Relaxed crystal structures

La4O4SeS2 (Amm2), relaxed in r2SCAN+rVV10:
{"group": "Amm2", "cell": {"a": 8.491, "b": 4.057, "c": 12.953}, "sites": [["La", "2a", 0, 0, 0], ["La", "2b", 0.5, 0, 0.0114], ["La", "4c", 0.2392, 0, 0.6878], ["O", "2a", 0, 0, 0.5897], ["O", "2b", 0.5, 0, 0.613], ["O", "4c", 0.246, 0, 0.0873], ["Se", "2a", 0, 0, 0.3115], ["S", "4c", 0.3725, 0, 0.3515]]}

Ga2(SeO4)3 (R-3), relaxed in r2SCAN+rVV10:
{"group": "R-3", "cell": {"a": 8.331, "c": 22.651}, "sites": [["Ga", "6c", 0, 0, 0.1503], ["Ga", "6c", 0, 0, 0.3578], ["Se", "18f", 0.2876, -0.0021, 0.2489], ["O", "18f", 0.1201, 0.8975, 0.1997], ["O", "18f", 0.2068, 1.0134, 0.3132], ["O", "18f", 0.2225, 0.1218, 0.1015], ["O", "18f", 0.9504, 0.7984, 0.413]]}

Sn(SeO4)2 (P-3), relaxed in r2SCAN+rVV10:
{"group": "P-3", "cell": {"a": 4.998, "c": 7}, "sites": [["Sn", "1a", 0, 0, 0], ["Se", "2d", "1/3", "2/3", 0.2643], ["O", "2d", "1/3", "2/3", 0.49], ["O", "6g", 0.3129, 0.3482, 0.1711]]}

Sn(SO4)(SeO4) (P-3), relaxed in r2SCAN+rVV10:
{"group": "P-3", "cell": {"a": 4.917, "c": 13.819}, "sites": [["Sn", "2c", 0, 0, 0.2571], ["Se", "2d", "2/3", "1/3", 0.1205], ["O", "2d", "2/3", "1/3", 0.0063], ["O", "6g", 0.6831, 0.6533, 0.1687], ["S", "2d", "1/3", "2/3", 0.3828], ["O", "2d", "1/3", "2/3", 0.4848], ["O", "6g", 0.3051, 0.3692, 0.3415]]}

Ge(SeO4)2 (P-3), relaxed in r2SCAN+rVV10:
{"group": "P-3", "cell": {"a": 4.816, "c": 6.843}, "sites": [["Ge", "1a", 0, 0, 0], ["Se", "2d", "1/3", "2/3", 0.2535], ["O", "2d", "1/3", "2/3", 0.4838], ["O", "6g", 0.3023, 0.3292, 0.1608]]}

Sn3(SO4)2(SeO4)4 (P-3), relaxed in r2SCAN+rVV10:
{"group": "P-3", "cell": {"a": 4.945, "c": 20.834}, "sites": [["Sn", "1a", 0, 0, 0], ["Se", "2d", "1/3", "2/3", 0.0895], ["O", "2d", "1/3", "2/3", 0.1652], ["O", "6g", 0.3181, 0.3475, 0.058], ["Sn", "2c", 0, 0, 0.3303], ["S", "2d", "2/3", "1/3", 0.2473], ["O", "2d", "2/3", "1/3", 0.1796], ["O", "6g", 0.6981, 0.6305, 0.2747], ["Se", "2d", "1/3", "2/3", 0.4205], ["O", "2d", "1/3", "2/3", 0.4963], ["O", "6g", 0.3142, 0.347, 0.3887]]}

Sn3(SO4)2(SeO4)4 (P-1), relaxed in r2SCAN+rVV10:
{"group": "P-1", "cell": {"a": 8.572, "b": 8.578, "c": 6.949, "alpha": 89.88, "beta": 90.05, "gamma": 120.06}, "sites": [["Sn", "1a", 0, 0, 0], ["Sn", "2i", 0.338, 0.665, 0.0016], ["S", "2i", 0.3318, 0.3315, 0.2485], ["O", "2i", 0.3299, 0.3324, 0.4517], ["O", "2i", 0.2283, 0.1445, 0.1651], ["O", "2i", 0.521, 0.4155, 0.1699], ["O", "2i", 0.2495, 0.4354, 0.1617], ["Se", "2i", 0.6676, 0.0027, 0.2662], ["O", "2i", 0.6725, 0.0059, 0.4934], ["O", "2i", 0.555, 0.7925, 0.1796], ["O", "2i", 0.8727, 0.0978, 0.1654], ["O", "2i", 0.5699, 0.1116, 0.1702], ["Se", "2i", 0.0001, 0.6653, 0.2714], ["O", "2i", -0.0041, 0.6606, 0.4984], ["O", "2i", 0.882, 0.4608, 0.1718], ["O", "2i", 0.2073, 0.7533, 0.1786], ["O", "2i", 0.9128, 0.7872, 0.1838]]}

Sn(SeO4)2 (P-3), relaxed in HSEsol:
{"group": "P-3", "cell": {"a": 5.027, "c": 7.164}, "sites": [["Sn", "1a", 0, 0, 0], ["Se", "2d", "1/3", "2/3", 0.2548], ["O", "2d", "1/3", "2/3", 0.4734], ["O", "6g", 0.3027, 0.3491, 0.1648]]}

PbSn2(SO4)2(SeO4)4 (P-1), relaxed in r2SCAN+rVV10:
{"group": "P-1", "cell": {"a": 8.58, "b": 8.592, "c": 7.054, "alpha": 90.38, "beta": 89.85, "gamma": 119.88}, "sites": [["Pb", "1a", 0, 0, 0], ["Sn", "2i", 0.3382, 0.6647, -0.0066], ["S", "2i", 0.3348, 0.3407, 0.2497], ["O", "2i", 0.3308, 0.3536, 0.4493], ["O", "2i", 0.236, 0.1498, 0.1793], ["O", "2i", 0.5247, 0.4226, 0.1746], ["O", "2i", 0.2497, 0.4364, 0.1515], ["Se", "2i", 0.6617, 0.0002, 0.266], ["O", "2i", 0.6589, -0.0106, 0.4896], ["O", "2i", 0.5575, 0.7952, 0.1661], ["O", "2i", 0.8706, 0.1045, 0.1767], ["O", "2i", 0.5659, 0.1121, 0.1752], ["Se", "2i", 0.0048, 0.6651, 0.2709], ["O", "2i", 0.015, 0.6662, 0.4944], ["O", "2i", 0.8841, 0.4596, 0.1751], ["O", "2i", 0.2074, 0.7555, 0.1674], ["O", "2i", 0.9085, 0.782, 0.1958]]}

Sn3(SO4)2(SeO4)4 (P21/c), relaxed in r2SCAN+rVV10:
{"group": "P2_1/n", "cell": {"a": 14.774, "b": 8.677, "c": 6.841, "beta": 97.59}, "sites": [["Sn", "2a", 0, 0, 0], ["Sn", "4e", 0.3318, -0.008, 0.0131], ["S", "4e", 0.1848, 0.1648, 0.2519], ["O", "4e", 0.0852, 0.1264, 0.2079], ["O", "4e", 0.2239, 0.1304, 0.0615], ["O", "4e", 0.191, 0.3373, 0.2711], ["O", "4e", 0.2313, 0.0872, 0.418], ["Se", "4e", 0.52, 0.1681, 0.258], ["O", "4e", 0.4086, 0.1266, 0.2167], ["O", "4e", 0.5578, 0.1386, 0.0393], ["O", "4e", 0.5268, 0.3597, 0.2775], ["O", "4e", 0.5743, 0.0836, 0.4423], ["Se", "4e", 0.853, 0.1755, 0.2615], ["O", "4e", 0.7424, 0.1335, 0.2045], ["O", "4e", 0.897, 0.1467, 0.0491], ["O", "4e", 0.8556, 0.3659, 0.2854], ["O", "4e", 0.905, 0.0885, 0.4465]]}

Sn3(SO4)2(SeO4)4 (P-1), relaxed in r2SCAN+rVV10:
{"group": "P-1", "cell": {"a": 8.536, "b": 8.529, "c": 7.617, "alpha": 79.29, "beta": 79.13, "gamma": 120.01}, "sites": [["Sn", "1a", 0, 0, 0], ["Sn", "2i", 0.339, 0.6663, -0.001], ["S", "2i", 0.2478, 0.2502, 0.2452], ["O", "2i", 0.1767, 0.1852, 0.445], ["O", "2i", 0.1731, 0.0883, 0.1645], ["O", "2i", 0.4638, 0.3612, 0.1687], ["O", "2i", 0.1937, 0.3824, 0.1576], ["Se", "2i", 0.5808, 0.9143, 0.262], ["O", "2i", 0.5119, 0.8413, 0.4853], ["O", "2i", 0.5022, 0.7352, 0.1712], ["O", "2i", 0.8202, 0.0463, 0.1648], ["O", "2i", 0.5101, 0.0521, 0.1694], ["Se", "2i", 0.9132, 0.5783, 0.2644], ["O", "2i", 0.8375, 0.4999, 0.4878], ["O", "2i", 0.8298, 0.4036, 0.168], ["O", "2i", 0.1522, 0.7039, 0.1697], ["O", "2i", 0.8482, 0.724, 0.1787]]}
